Relaxed structures from a DFT study of one NH3 molecule in hydrogenated amorphous silicon nitride (SiN:H) with 20% H (modelled as Si44N62H26)

They can include metastable forms, forms that only their symmetry keeps from distorting, and reference structures, such as a clean host or a free molecule. Many lattices were held, and may come from another functional. Learned potentials proposed many of the starting structures, and made any amorphous part.

A cell of the film with one added NH3 (29 H, 63 N and 44 Si atoms), relaxed in r2SCAN+rVV10:
136
Lattice="11.4759 -0.229 0.0506 -0.2291 11.1888 0.0693 0.0506 0.0698 11.2441" pbc="T T T"
N 0.891 3.974 0.114
Si 1.266 8.443 0.08
N 10.54 1.557 0.312
H 2.892 1.755 0.272
N 5.153 4.87 0.328
Si 6.809 8.442 0.342
N 8.269 9.41 0.341
N 1.108 6.794 0.516
N 5.547 9.64 0.547
H 0.168 9.273 0.618
H 8.762 4.042 0.672
N 2.807 8.969 0.705
N 9.768 4.143 0.827
N 2.581 1.921 1.227
H 4.972 4.539 1.277
H 6.197 6.526 1.365
Si 1.485 3.234 1.545
H 5.015 1.107 1.666
N 6.601 7.415 1.681
Si 10.383 1.2 1.954
Si 8.779 9.703 2.03
Si 1.231 6.278 2.144
N 4.637 0.349 2.243
Si 5.481 10.125 2.255
N 1.971 4.696 2.358
Si 9.874 4.874 2.39
Si 2.829 8.99 2.443
N 10.26 10.645 2.365
Si 2.925 0.763 2.477
H 9.064 1.597 2.503
N 0.196 2.397 2.506
N 8.27 5.559 2.707
N 11.066 6.129 2.723
N 9.058 8.188 2.768
N 1.806 10.424 2.79
H 4.837 6.293 2.915
Si 7.71 7.157 2.914
N 7.188 10.194 2.873
N 2.195 7.451 2.98
H 2.681 4.648 3.087
N 4.484 8.961 3.088
Si 0.136 10.425 3.449
Si 10.307 7.402 3.658
N 2.454 1.826 3.791
Si 5.136 7.449 3.788
Si 0.776 2.036 4.046
N 9.736 3.993 3.958
H 4.709 0.783 4.246
Si 8.528 5.159 4.339
N 6.774 7.343 4.416
N 11.174 8.722 4.359
H 7.302 1.688 4.527
N 0.361 0.453 4.642
Si 2.534 7.237 4.637
Si 7.416 10.607 4.598
N 6.828 0.853 4.866
N 9.487 6.526 4.899
N 9.209 -0.062 4.985
H 9.715 10.432 5.062
N 4.371 0.779 5.211
H 5.417 4.839 5.205
H 7.403 4.779 5.165
N 4.159 7.085 5.152
N 0.46 3.253 5.254
N 1.745 5.87 5.319
Si 3.048 1.735 5.384
N 2.062 8.723 5.362
Si 10.275 3.58 5.527
N 3.275 3.396 5.794
Si 1.767 4.224 5.831
Si 0.453 8.814 5.887
H 2.751 9.078 6.018
N 6.991 9.55 5.955
N 8.908 2.647 6.09
Si 7.086 7.836 6.118
Si 5.721 1.117 6.154
Si 4.816 4.017 6.271
Si 0.568 0.392 6.372
Si 9.201 0.982 6.352
Si 9.902 6.42 6.541
N 2.036 1.178 6.643
N 5.976 2.777 6.628
Si 4.327 6.803 6.832
N -0.043 7.409 6.78
N 10.315 4.741 6.886
Si 1.371 6.464 6.907
Si 7.615 3.295 7.106
H 7.501 4.759 7.133
N 8.435 7.161 7.066
N 0.33 9.991 7.083
N 10.705 0.9 7.181
N 5.782 7.561 7.345
N 5.492 0 7.507
N 7.953 0.623 7.454
N 1.426 4.746 7.537
N 4.313 5.163 7.48
N 2.782 7.306 7.5
Si 6.797 10.384 7.482
H 2.259 1.476 7.589
H 8.208 7.161 8.06
Si 11.183 4.301 8.374
Si 2.974 4.801 8.542
H 4.352 1.97 8.694
N 7.957 2.913 8.756
Si 0.213 9.737 8.814
Si 10.776 1.07 8.887
N 7.173 9.46 8.898
Si 5.035 0.71 9.032
Si 5.968 8.144 8.978
Si 7.906 1.251 9.079
H 3.11 3.461 9.129
N 10.882 2.792 9.233
Si 2.809 7.65 9.16
N 0.59 0.213 9.309
N 10.12 8.965 9.392
H 7.742 3.619 9.45
H 10.069 7.951 9.537
N 9.291 0.364 9.626
N 11.238 5.435 9.574
N 4.32 8.398 9.589
N 1.434 8.678 9.587
N 2.616 5.968 9.758
H 2.769 11.099 9.819
Si 8.715 9.84 9.896
N 6.485 0.939 9.969
N 3.734 11.065 10.155
H 0.764 0.304 10.314
N 6.765 7.366 10.277
Si 1.069 5.632 10.579
H 6.356 6.491 10.632
H 6.529 0.25 10.728
Si 4.12 9.558 10.905
H 9.941 1.061 10.989
Si 10.852 3.235 10.976
H 5.409 4.104 11.021
H 4.306 5.298 11.226

A cell of the film with one added NH3 (29 H, 63 N and 44 Si atoms), relaxed in r2SCAN+rVV10:
136
Lattice="11.4759 -0.229 0.0506 -0.2291 11.1888 0.0693 0.0506 0.0698 11.2441" pbc="T T T"
N 0.928 3.949 0.12
Si 1.303 8.418 0.086
N 10.578 1.53 0.318
H 2.931 1.73 0.279
N 5.163 4.875 0.323
Si 6.846 8.417 0.349
N 8.306 9.385 0.347
N 1.146 6.769 0.521
H 0.205 9.246 0.624
N 5.584 9.616 0.552
H 8.799 4.005 0.683
N 2.843 8.943 0.711
N 9.805 4.115 0.833
N 2.618 1.896 1.233
H 4.963 4.53 1.263
H 6.225 6.505 1.372
Si 1.522 3.209 1.551
H 5.053 1.083 1.675
N 6.637 7.391 1.688
Si 10.42 1.174 1.959
Si 8.815 9.677 2.036
Si 1.268 6.252 2.15
N 4.674 0.324 2.249
Si 5.517 10.1 2.261
N 2.007 4.67 2.365
Si 9.911 4.848 2.395
Si 2.865 8.965 2.449
N 10.297 10.619 2.371
Si 2.961 0.738 2.483
H 9.101 1.572 2.508
N 0.232 2.371 2.512
N 8.307 5.533 2.712
N 11.102 6.104 2.728
N 9.094 8.162 2.774
N 1.843 10.398 2.795
H 4.873 6.268 2.922
Si 7.747 7.13 2.919
N 7.224 10.169 2.879
N 2.232 7.426 2.986
H 2.714 4.622 3.095
N 4.52 8.936 3.094
Si 0.173 10.4 3.455
Si 10.344 7.376 3.663
N 2.49 1.8 3.798
Si 5.173 7.425 3.795
N 9.773 3.967 3.964
Si 0.812 2.01 4.052
H 4.746 0.757 4.252
Si 8.565 5.133 4.344
N 6.811 7.317 4.422
N 11.21 8.696 4.364
H 7.338 1.662 4.532
N 0.397 0.427 4.648
Si 2.571 7.212 4.643
Si 7.452 10.582 4.604
N 6.864 0.827 4.872
N 9.524 6.5 4.904
N 9.245 -0.088 4.991
H 9.751 10.405 5.068
N 4.408 0.753 5.218
H 5.453 4.814 5.21
H 7.44 4.753 5.17
N 4.196 7.06 5.158
N 0.496 3.227 5.26
N 1.783 5.845 5.325
Si 3.084 1.708 5.39
N 2.099 8.697 5.367
Si 10.311 3.554 5.533
N 3.312 3.37 5.8
Si 1.804 4.198 5.836
Si 0.49 8.788 5.893
H 2.787 9.053 6.024
N 7.027 9.524 5.96
N 8.944 2.621 6.095
Si 7.123 7.81 6.123
Si 5.758 1.092 6.159
Si 4.852 3.992 6.276
Si 0.604 0.366 6.378
Si 9.237 0.957 6.357
Si 9.939 6.394 6.546
N 2.073 1.152 6.649
N 6.012 2.752 6.634
Si 4.364 6.778 6.838
N -0.006 7.383 6.785
N 10.352 4.716 6.891
Si 1.408 6.439 6.912
Si 7.652 3.27 7.111
H 7.538 4.734 7.138
N 8.473 7.136 7.071
N 0.366 9.965 7.089
N 10.742 0.874 7.186
N 5.819 7.535 7.351
N 5.528 -0.025 7.513
N 7.989 0.598 7.459
N 1.463 4.721 7.542
N 4.349 5.138 7.486
N 2.819 7.281 7.505
Si 6.834 10.358 7.488
H 2.295 1.449 7.595
H 8.246 7.137 8.066
Si 11.219 4.276 8.38
Si 3.01 4.776 8.546
H 4.389 1.946 8.7
N 7.995 2.887 8.761
Si 0.249 9.711 8.82
Si 10.813 1.044 8.893
N 7.21 9.435 8.903
Si 5.072 0.685 9.038
Si 6.005 8.119 8.984
Si 7.942 1.226 9.085
H 3.146 3.436 9.134
N 10.919 2.766 9.239
Si 2.845 7.626 9.165
N 0.627 0.187 9.314
N 10.156 8.939 9.398
H 7.779 3.594 9.455
H 10.105 7.926 9.544
N 9.328 0.338 9.631
N 11.275 5.409 9.58
N 4.356 8.373 9.595
N 1.471 8.653 9.592
N 2.652 5.943 9.762
H 2.805 11.074 9.824
Si 8.751 9.815 9.902
N 6.522 0.913 9.975
N 3.771 11.039 10.161
H 0.801 0.279 10.319
N 6.801 7.341 10.284
Si 1.105 5.607 10.584
H 6.387 6.469 10.641
H 6.566 0.226 10.734
Si 4.157 9.533 10.911
H 9.979 1.034 10.995
Si 10.89 3.208 10.981
H 5.426 4.116 11.008
H 4.324 5.311 11.208

A cell of the film with one added NH3 (29 H, 63 N and 44 Si atoms), relaxed in r2SCAN+rVV10:
136
Lattice="11.4759 -0.229 0.0506 -0.2291 11.1888 0.0693 0.0506 0.0698 11.2441" pbc="T T T"
N 0.896 3.97 0.11
Si 1.268 8.44 0.076
N 10.541 1.558 0.306
H 2.93 1.758 0.281
Si 6.81 8.456 0.338
N 8.274 9.407 0.337
H 6.174 2.642 0.38
N 1.106 6.792 0.511
N 5.545 9.643 0.545
H 0.172 9.272 0.612
H 8.769 4.015 0.669
N 2.81 8.966 0.701
N 9.773 4.139 0.821
N 2.581 1.912 1.224
H 5.014 3.513 1.17
N 5.864 2.964 1.3
H 6.093 6.593 1.443
Si 1.49 3.226 1.539
H 6.575 3.572 1.709
N 6.619 7.429 1.678
H 5.121 1.223 1.942
Si 10.387 1.196 1.947
Si 8.784 9.702 2.03
Si 1.237 6.27 2.137
N 4.657 0.359 2.294
Si 5.479 10.141 2.259
N 1.975 4.689 2.353
Si 9.881 4.867 2.385
Si 2.832 8.984 2.44
N 10.266 10.64 2.359
Si 2.947 0.761 2.477
H 9.067 1.593 2.496
N 0.198 2.393 2.502
N 8.264 5.546 2.7
N 11.069 6.122 2.718
N 9.063 8.181 2.76
N 1.816 10.42 2.785
H 4.859 6.289 2.915
Si 7.718 7.151 2.918
N 7.195 10.195 2.869
N 2.2 7.443 2.974
H 2.699 4.643 3.068
N 4.49 8.95 3.078
Si 0.147 10.422 3.441
Si 10.315 7.397 3.651
N 2.459 1.822 3.79
Si 5.137 7.452 3.795
Si 0.783 2.031 4.04
N 9.739 3.986 3.952
H 4.684 0.714 4.258
Si 8.532 5.149 4.336
H 7.189 1.671 4.428
N 6.779 7.34 4.415
N 11.18 8.717 4.351
N 0.367 0.448 4.636
Si 2.535 7.23 4.632
Si 7.423 10.599 4.594
N 6.828 0.832 4.875
N 9.489 6.521 4.89
N 9.217 -0.072 4.978
N 4.16 7.077 5.148
H 9.725 10.425 5.055
N 4.362 0.767 5.229
N 0.464 3.25 5.248
H 5.424 4.834 5.207
H 7.405 4.773 5.16
N 1.748 5.866 5.316
Si 3.048 1.732 5.384
N 2.067 8.717 5.355
Si 10.28 3.572 5.522
N 3.279 3.394 5.793
Si 1.771 4.219 5.828
Si 0.459 8.81 5.881
H 2.756 9.073 6.011
N 7 9.543 5.955
N 8.912 2.642 6.082
Si 7.093 7.831 6.116
Si 5.718 1.106 6.155
Si 9.201 0.977 6.338
Si 4.819 4.011 6.269
Si 0.569 0.389 6.366
Si 9.908 6.414 6.533
N 2.029 1.185 6.643
N 5.978 2.769 6.624
Si 4.329 6.796 6.829
N -0.038 7.405 6.773
N 10.32 4.737 6.879
Si 1.378 6.46 6.904
Si 7.618 3.285 7.096
H 7.503 4.75 7.125
N 8.442 7.155 7.06
N 0.336 9.986 7.077
N 10.704 0.892 7.172
N 5.785 7.556 7.34
N 7.959 0.617 7.448
N 5.5 -0.009 7.511
N 1.431 4.743 7.534
N 4.317 5.159 7.479
N 2.788 7.307 7.495
Si 6.805 10.379 7.48
H 2.247 1.487 7.589
H 8.219 7.16 8.056
Si 11.19 4.295 8.367
Si 2.982 4.797 8.547
H 4.361 1.968 8.686
N 7.968 2.906 8.746
Si 0.22 9.733 8.808
Si 10.782 1.064 8.877
N 7.177 9.455 8.899
Si 5.041 0.708 9.03
Si 5.963 8.15 8.966
Si 7.915 1.246 9.07
H 3.112 3.454 9.128
N 10.89 2.784 9.223
Si 2.812 7.645 9.157
N 0.595 0.209 9.301
H 7.75 3.615 9.438
N 10.126 8.96 9.387
H 10.078 7.947 9.534
N 9.298 0.358 9.62
N 11.238 5.42 9.577
N 4.322 8.401 9.584
N 1.438 8.675 9.582
N 2.616 5.969 9.751
H 2.772 11.108 9.816
Si 8.724 9.836 9.892
N 6.494 0.942 9.965
N 3.737 11.068 10.152
H 0.773 0.305 10.305
N 6.767 7.371 10.27
Si 1.078 5.628 10.575
H 6.388 6.484 10.596
H 6.533 0.264 10.734
Si 4.12 9.562 10.902
H 9.948 1.058 10.982
Si 10.861 3.234 10.964

A cell of the film with one added NH3 (29 H, 63 N and 44 Si atoms), relaxed in r2SCAN+rVV10:
136
Lattice="11.4759 -0.229 0.0506 -0.2291 11.1888 0.0693 0.0506 0.0698 11.2441" pbc="T T T"
N 0.899 3.971 0.113
Si 1.27 8.443 0.081
N 10.539 1.555 0.309
H 2.948 1.766 0.288
Si 6.816 8.459 0.343
N 8.28 9.408 0.342
N 1.107 6.795 0.516
H 0.175 9.276 0.617
N 5.547 9.642 0.553
H 8.776 3.933 0.721
N 2.813 8.964 0.709
N 9.774 4.128 0.833
N 2.602 1.923 1.232
Si 1.495 3.229 1.541
H 4.998 3.547 1.538
H 6.065 6.618 1.464
N 6.624 7.436 1.686
H 5.145 1.238 2.046
Si 10.392 1.196 1.952
Si 8.789 9.703 2.033
Si 1.237 6.274 2.142
H 6.441 3.938 2.237
N 4.67 0.36 2.32
N 5.625 3.325 2.313
Si 5.487 10.134 2.266
N 1.972 4.693 2.358
Si 9.884 4.868 2.391
Si 2.834 8.984 2.447
N 10.272 10.639 2.36
Si 2.952 0.765 2.484
H 9.079 1.594 2.514
N 0.21 2.388 2.501
N 8.268 5.546 2.709
N 11.068 6.128 2.72
N 9.062 8.183 2.769
N 1.823 10.424 2.789
H 4.86 6.295 2.921
Si 7.72 7.15 2.926
N 7.2 10.201 2.873
N 2.2 7.445 2.982
H 2.682 4.65 3.086
N 4.492 8.95 3.086
H 5.13 3.63 3.154
Si 0.149 10.427 3.447
Si 10.317 7.402 3.658
N 2.468 1.829 3.795
Si 5.139 7.453 3.806
Si 0.789 2.034 4.043
N 9.75 3.992 3.959
H 6.846 1.558 4.188
H 4.673 0.676 4.268
Si 8.541 5.149 4.345
N 6.78 7.335 4.423
N 11.187 8.719 4.356
N 0.374 0.453 4.638
Si 2.537 7.232 4.64
Si 7.436 10.589 4.601
N 6.845 0.818 4.887
N 9.492 6.526 4.898
N 9.233 -0.096 4.985
H 9.724 10.383 5.103
N 4.377 0.801 5.239
H 5.435 4.832 5.23
H 7.408 4.769 5.16
N 4.162 7.072 5.157
N 0.471 3.252 5.25
N 1.747 5.869 5.324
Si 3.051 1.743 5.392
N 2.074 8.721 5.361
Si 10.288 3.573 5.529
N 3.286 3.405 5.795
Si 1.773 4.224 5.836
Si 0.465 8.813 5.887
H 2.762 9.074 6.02
N 7.021 9.531 5.965
N 8.924 2.646 6.092
Si 7.101 7.822 6.126
Si 5.736 1.098 6.171
Si 9.195 0.977 6.327
Si 4.826 4.008 6.293
Si 0.569 0.394 6.369
Si 9.915 6.414 6.541
N 2.029 1.193 6.646
N 5.982 2.764 6.64
Si 4.332 6.794 6.839
N -0.034 7.409 6.781
N 10.33 4.739 6.884
Si 1.379 6.461 6.914
Si 7.627 3.287 7.099
H 7.503 4.751 7.123
N 8.444 7.14 7.073
N 0.342 9.991 7.081
N 10.698 0.89 7.171
N 5.79 7.552 7.348
N 7.947 0.616 7.436
N 5.499 -0.035 7.508
N 1.437 4.744 7.543
N 4.322 5.159 7.495
N 2.791 7.307 7.502
Si 6.81 10.365 7.487
H 2.261 1.467 7.597
H 8.216 7.131 8.067
Si 11.192 4.296 8.375
Si 2.984 4.797 8.559
H 4.326 1.934 8.656
N 7.977 2.911 8.75
Si 0.223 9.737 8.812
Si 10.778 1.066 8.874
N 7.186 9.446 8.905
Si 5.029 0.692 9.022
Si 5.967 8.145 8.974
Si 7.907 1.247 9.062
H 3.117 3.454 9.139
N 10.895 2.784 9.228
Si 2.814 7.646 9.164
N 0.593 0.213 9.303
H 7.664 3.58 9.445
N 10.129 8.963 9.391
H 10.079 7.949 9.535
N 9.292 0.36 9.614
N 11.241 5.423 9.582
N 4.327 8.397 9.592
N 1.442 8.678 9.588
N 2.618 5.971 9.759
H 2.764 11.102 9.831
N 6.481 0.937 9.94
Si 8.726 9.838 9.895
N 3.732 11.059 10.156
H 0.767 0.312 10.308
N 6.772 7.37 10.28
Si 1.078 5.63 10.58
H 6.391 6.485 10.611
H 6.518 0.323 10.757
Si 4.123 9.558 10.908
H 9.944 1.059 10.984
Si 10.863 3.231 10.969

A cell of the film with one added NH3 (29 H, 63 N and 44 Si atoms), relaxed in r2SCAN+rVV10:
136
Lattice="11.4759 -0.229 0.0506 -0.2291 11.1888 0.0693 0.0506 0.0698 11.2441" pbc="T T T"
N 0.878 3.934 0.096
H 10.457 8.932 0.192
N -0.149 9.695 0.249
N 10.493 1.541 0.335
H 2.92 1.744 0.291
Si 1.217 8.464 0.26
Si 6.821 8.463 0.329
N 8.295 9.412 0.323
N 1.076 6.755 0.487
N 5.552 9.65 0.539
H 8.755 3.957 0.726
N 2.817 9.005 0.7
N 9.759 4.121 0.84
N 2.556 1.892 1.229
H 11.224 9.957 1.198
Si 1.472 3.217 1.536
H 6.031 6.65 1.465
H 5.036 1.127 1.722
N 6.628 7.445 1.668
H 0.807 8.574 1.791
Si 10.34 1.232 1.99
Si 1.234 6.263 2.126
Si 8.727 9.723 2.07
N 4.634 0.352 2.257
N 1.947 4.67 2.349
Si 5.442 10.108 2.259
Si 9.875 4.869 2.394
Si 2.748 8.949 2.435
N 10.213 10.677 2.441
Si 2.923 0.763 2.497
H 9.025 1.634 2.541
N 0.18 2.394 2.515
N 8.267 5.558 2.707
N 11.065 6.117 2.725
N 9.056 8.191 2.753
N 1.808 10.446 2.839
H 4.883 6.293 2.928
Si 7.709 7.153 2.917
N 7.16 10.196 2.878
H 2.714 4.639 3.017
N 2.291 7.342 2.982
N 4.453 8.947 3.088
Si 0.145 10.429 3.502
Si 10.316 7.401 3.641
N 2.446 1.841 3.798
Si 5.119 7.457 3.812
N 9.724 3.99 3.962
Si 0.77 2.04 4.053
H 4.68 0.75 4.248
Si 8.525 5.163 4.34
N 6.773 7.353 4.414
N 11.162 8.719 4.371
H 7.266 1.678 4.509
Si 2.556 7.174 4.637
Si 7.392 10.597 4.605
N 0.357 0.463 4.664
N 6.808 0.843 4.868
N 9.486 6.535 4.891
N 9.189 -0.078 4.978
H 9.691 10.412 5.068
N 4.345 0.761 5.215
H 5.415 4.832 5.215
H 7.4 4.791 5.169
N 4.172 7.049 5.177
N 0.445 3.246 5.264
N 1.739 5.848 5.34
N 2.071 8.668 5.333
Si 3.036 1.736 5.39
Si 10.262 3.571 5.528
N 3.269 3.391 5.808
Si 1.755 4.208 5.843
Si 0.47 8.779 5.867
H 2.759 9.046 5.977
N 6.974 9.538 5.959
Si 5.697 1.113 6.147
N 8.893 2.637 6.086
Si 7.077 7.823 6.119
Si 9.179 0.97 6.338
Si 4.807 4.014 6.278
Si 0.568 0.388 6.387
Si 9.898 6.408 6.532
N 5.963 2.768 6.624
N 2.026 1.199 6.663
N -0.047 7.397 6.788
N 10.301 4.729 6.883
Si 1.371 6.45 6.924
Si 4.314 6.789 6.859
N 0.382 9.97 7.042
Si 7.601 3.287 7.098
H 7.481 4.75 7.125
N 8.418 7.128 7.064
N 10.677 0.871 7.165
N 5.776 7.548 7.352
N 5.475 -0.002 7.499
N 7.941 0.611 7.452
N 1.415 4.725 7.548
N 4.308 5.149 7.497
N 2.772 7.302 7.522
Si 6.773 10.382 7.474
H 2.205 1.606 7.576
H 8.153 7.052 8.046
Si 11.171 4.28 8.37
Si 2.97 4.778 8.558
H 4.37 1.983 8.688
N 7.948 2.912 8.75
Si 0.25 9.682 8.75
Si 10.751 1.06 8.863
N 7.137 9.462 8.896
Si 5.038 0.716 9.023
Si 5.939 8.138 8.973
Si 7.893 1.252 9.072
H 3.095 3.428 9.123
N 0.567 0.195 9.233
N 10.874 2.763 9.227
Si 2.769 7.631 9.199
H 9.961 7.979 9.201
N 10.067 8.997 9.22
H 7.661 3.593 9.444
N 9.281 0.36 9.617
N 11.209 5.399 9.579
N 4.308 8.37 9.604
N 1.416 8.664 9.634
H 2.851 10.876 9.593
N 2.6 5.94 9.757
Si 8.677 9.843 9.828
H 1.288 0.528 9.868
N 6.48 0.935 9.969
N 3.724 11.037 10.102
N 6.785 7.378 10.262
Si 1.058 5.602 10.566
H 6.441 6.482 10.602
H 6.522 0.242 10.723
H -0.127 10.519 10.783
Si 4.123 9.551 10.899
H 9.903 1.044 11.005
Si 10.836 3.214 10.974

A cell of the film with one added NH3 (29 H, 63 N and 44 Si atoms), relaxed in r2SCAN+rVV10:
136
Lattice="11.4759 -0.229 0.0506 -0.2291 11.1888 0.0693 0.0506 0.0698 11.2441" pbc="T T T"
Si 1.051 8.37 0.122
N 1.049 3.926 0.151
N 10.566 1.71 0.297
H 2.926 1.753 0.324
Si 6.828 8.531 0.337
N 8.302 9.487 0.325
N 1.319 6.712 0.591
N 5.554 9.702 0.552
H 8.881 4.013 0.745
N 2.788 8.956 0.685
N 9.87 4.245 0.87
H 10.456 7.007 0.884
H 0.406 9.408 0.957
N 2.64 1.922 1.285
H 6.114 6.675 1.461
Si 1.552 3.224 1.615
N 6.672 7.496 1.674
H 5.056 1.176 1.757
Si 10.411 1.287 1.924
Si 8.809 9.785 2.042
Si 1.327 6.264 2.217
N 4.685 0.394 2.304
Si 5.504 10.17 2.268
Si 9.93 4.924 2.437
Si 2.848 9.006 2.399
N 10.285 10.724 2.365
Si 2.967 0.779 2.533
H 9.083 1.665 2.477
N 0.222 2.434 2.536
N 2.003 4.673 2.483
N 8.32 5.626 2.729
N 11.123 6.192 2.743
N 9.108 8.25 2.756
N 1.852 10.453 2.829
H 4.91 6.345 2.938
Si 7.756 7.224 2.926
N 7.221 10.252 2.882
N 2.249 7.482 3.014
N 4.511 8.996 3.084
H 2.755 4.615 3.166
Si 0.176 10.483 3.452
Si 10.352 7.466 3.675
N 2.466 1.863 3.826
Si 5.165 7.513 3.814
N 9.766 4.064 4.005
Si 0.788 2.076 4.076
H 4.715 0.839 4.269
Si 8.556 5.231 4.362
N 6.814 7.416 4.426
N 11.205 8.784 4.375
H 7.301 1.744 4.527
Si 7.441 10.675 4.606
N 0.38 0.494 4.667
Si 2.578 7.298 4.659
N 6.836 0.909 4.877
N 9.521 6.603 4.921
N 9.223 0.026 4.991
H 9.76 10.557 5.036
N 4.382 0.847 5.236
H 5.431 4.876 5.165
H 7.425 4.856 5.18
N 4.198 7.14 5.175
N 0.475 3.303 5.287
N 1.771 5.937 5.335
Si 3.057 1.795 5.417
N 2.098 8.769 5.386
Si 10.299 3.634 5.567
N 3.287 3.461 5.81
Si 1.782 4.289 5.837
Si 0.492 8.872 5.898
H 2.775 9.14 6.045
N 7.033 9.614 5.973
N 8.936 2.711 6.135
Si 7.113 7.902 6.134
Si 5.735 1.182 6.167
Si 4.838 4.08 6.253
Si 0.588 0.438 6.397
Si 9.215 1.038 6.38
N 5.993 2.844 6.636
Si 9.936 6.462 6.557
N 2.04 1.255 6.676
N -0.022 7.469 6.815
N 10.352 4.8 6.93
Si 1.412 6.54 6.915
Si 4.351 6.875 6.855
Si 7.627 3.369 7.121
H 7.504 4.832 7.121
N 8.452 7.187 7.102
N 0.411 10.039 7.096
N 10.706 0.894 7.214
N 5.808 7.632 7.357
N 5.489 0.054 7.508
N 7.947 0.703 7.47
N 4.356 5.229 7.464
N 2.808 7.376 7.529
Si 6.796 10.462 7.489
H 2.256 1.561 7.621
N 1.454 4.824 7.551
H 8.122 6.997 8.05
Si 11.258 4.289 8.383
Si 3.032 4.851 8.527
H 9.653 8.398 8.516
H 4.291 1.99 8.661
N 7.963 3.025 8.78
Si 0.202 9.779 8.809
Si 10.776 1.09 8.925
N 7.146 9.55 8.914
Si 5.003 0.755 9.031
Si 5.951 8.233 8.982
Si 7.884 1.36 9.09
H 3.151 3.503 9.092
N 9.989 9.16 9.107
N 10.957 2.789 9.199
Si 2.8 7.713 9.201
N 0.561 0.216 9.375
H 7.57 3.67 9.458
N 4.318 8.467 9.594
N 1.364 8.678 9.619
N 9.252 0.492 9.672
N 2.684 6.004 9.74
N 11.313 5.217 9.775
Si 8.664 9.979 9.853
H 2.75 11.151 9.86
N 6.451 1.037 9.952
N 3.723 11.109 10.171
N 6.779 7.448 10.267
H 0.802 0.334 10.361
H 10.56 6.816 10.511
H 6.393 6.566 10.6
Si 1.271 5.563 10.668
H 6.498 0.397 10.75
Si 10.966 3.406 10.913
Si 4.09 9.597 10.937
H 9.904 1.273 11.002
H 9.887 8.223 11.135
N 10.64 7.551 11.232

A cell of the film with one added NH3 (29 H, 63 N and 44 Si atoms), relaxed in r2SCAN+rVV10:
136
Lattice="11.0636 -0.2972 -0.3035 -0.2843 11.68 0.162 -0.305 0.1654 11.3436" pbc="T T T"
N 9.338 0.926 0.163
Si 2.918 8.095 0.374
N 4.598 8.724 0.385
N 6.302 4.747 0.594
N 1.018 0.4 0.705
N 1.39 5.237 0.722
N 6.458 0.119 0.814
Si 4.858 1.006 0.92
N 10.386 3.429 0.984
Si 0.958 3.621 0.984
Si 1.727 10.703 1.011
Si 6.761 3.102 1.131
H 9.918 4.322 1.066
H 5.535 5.124 1.158
Si 10.506 8.12 1.224
H 9.153 8.656 1.426
Si 9.582 2.038 1.468
N 3.326 11.519 1.468
H 7.067 9.118 1.671
H 8.975 10.582 1.829
N 2.348 7.454 1.976
N 0.552 9.678 1.992
N 5.498 2.285 2.059
N 1.932 2.711 2.114
N 8.172 2.758 2.126
N 10.632 6.636 2.091
Si 4.933 8.77 2.112
Si 1.145 6.18 2.155
Si 1.187 1.16 2.295
N 6.45 9.422 2.44
H 7.716 5.382 2.523
Si 6.789 11.12 2.481
N 8.452 11.128 2.513
N 10.688 1.226 2.579
H 4.964 7.358 2.589
H 3.753 4.279 3.151
N 3.702 9.501 3.185
Si 3.262 11.206 3.152
N 8.372 5.22 3.293
H 7.835 8.199 3.256
Si 2.414 3.715 3.427
Si 9.505 6.495 3.445
Si 9.819 0.099 3.491
N 1.28 5.054 3.508
N 1.583 11.553 3.48
Si 2.634 8.181 3.566
Si 0.594 10.14 3.634
Si 5.824 1.749 3.713
Si 8.479 3.544 3.71
N 6.744 0.256 3.792
N 4.27 0.756 3.839
N 8.68 7.948 3.78
N 10.286 10.34 4.146
H 3.257 7.164 4.434
N 1.238 8.762 4.442
N 7.236 2.789 4.599
N 10.04 3.46 4.583
H 4.86 5.836 4.553
N 10.554 6.228 4.771
Si 9.137 9.22 4.816
N 2.376 2.758 4.866
Si 0.231 5.007 4.931
N 9.228 0.778 4.953
Si 3.589 1.551 5.132
Si 7.683 -0.007 5.241
H 6.899 9.425 5.222
H 4.938 3.535 5.306
H 6.257 5.514 5.338
N 5.039 2.481 5.35
N 5.246 5.373 5.376
N 7.73 9.985 5.421
Si 9.985 2.146 5.747
Si 0.308 7.914 5.667
N 10.13 8.597 6.063
Si 6.61 2.353 6.163
H 4.88 5.878 6.186
N 1.268 4.843 6.312
Si 1.846 3.249 6.441
N 3.297 0.637 6.545
H -0.085 11.541 6.469
N 6.866 0.628 6.661
H 2.572 11.4 6.681
H 9.037 2.453 6.849
N 0.478 2.285 6.871
N 1.382 7.509 6.894
H 1.823 9.992 6.854
H 6.795 3.3 7.266
N 3.271 3.177 7.471
Si 10.158 9.567 7.487
N -0.24 11.425 7.47
Si 1.567 5.976 7.562
H 7.861 9.201 7.631
Si 1.699 8.897 7.828
Si 3.529 1.503 7.986
N 3.278 5.985 8.034
Si 0.555 1.142 8.181
N 8.607 9.526 8.24
H 4.728 9.738 8.242
Si 6.322 0.063 8.33
Si 3.699 4.425 8.586
N 3.171 8.716 8.646
H 9.515 1.067 8.743
N 5.162 1.384 8.651
N 0.311 9.174 8.797
N 5.428 10.098 8.893
N 2.129 1.328 9.024
N 0.683 5.756 9.05
N 10.468 1.104 9.118
H -0.209 6.246 9.082
Si 3.651 7.17 9.234
N 5.279 4.251 9.254
H 3.149 9.43 9.387
N 7.595 0.027 9.536
N 5.294 7.15 9.79
Si 8.22 10.156 9.778
Si 5.337 2.617 9.909
N 2.677 4.214 9.933
H 7.45 5.66 9.899
H 0.139 2.93 10.215
Si 6.019 5.536 10.241
Si 2.383 2.541 10.314
Si 5.535 8.883 10.321
Si 0.034 9.413 10.431
Si 1.701 5.539 10.463
N 9.832 10.351 10.455
N 2.636 6.966 10.613
Si 10.402 0.355 10.701
H 10.565 6.833 10.743
N 7.182 9.133 10.755
N 3.977 2.131 10.937
N 6.726 2.506 10.889
N 10.365 7.809 10.923
Si 7.39 0.9 11.03
N 0.842 2.874 10.958
H 7.678 8.311 11.104
N 1.644 9.675 11.14
